Relaxed crystal structures

CaCu2O4 (I41/amd), relaxed in r2SCAN:
{"group": "I4_1/amd", "origin": 2, "cell": {"a": 5.283, "c": 12.481}, "sites": [["Ca", "4a", 0, 0.75, 0.125], ["Cu", "8e", 0, 0.25, 0.2586], ["O", "16f", 0.2658, 0, 0]]}

Cu2CdO4 (Fddd), relaxed in r2SCAN:
{"group": "Fddd", "origin": 2, "cell": {"a": 6.771, "b": 12.502, "c": 8.196}, "sites": [["Cu", "16f", 0.125, 0.5081, 0.125], ["Cd", "8a", 0.125, 0.125, 0.125], ["O", "32h", 0.1403, 0.5015, 0.9043]]}

Ag2BaO4 (I41/amd), relaxed in r2SCAN:
{"group": "I4_1/amd", "origin": 2, "cell": {"a": 5.891, "c": 13.907}, "sites": [["Ag", "8e", 0, 0.25, 0.257], ["Ba", "4a", 0, 0.75, 0.125], ["O", "16f", 0.271, 0, 0]]}

Cd2GeO4 (Fddd), relaxed in r2SCAN:
{"group": "Fddd", "origin": 2, "cell": {"a": 6.175, "b": 10.078, "c": 11.944}, "sites": [["Cd", "16f", 0.125, 0.4396, 0.125], ["Ge", "8a", 0.125, 0.125, 0.125], ["O", "32h", 0.0344, 0.262, 0.4513]]}

Zn2SiO4 (Fddd), relaxed in r2SCAN:
{"group": "Fddd", "origin": 2, "cell": {"a": 4.931, "b": 14.851, "c": 10.402}, "sites": [["Zn", "16f", 0.125, 0.4982, 0.125], ["Si", "8a", 0.125, 0.125, 0.125], ["O", "32h", 0.0748, 0.3127, 0.462]]}
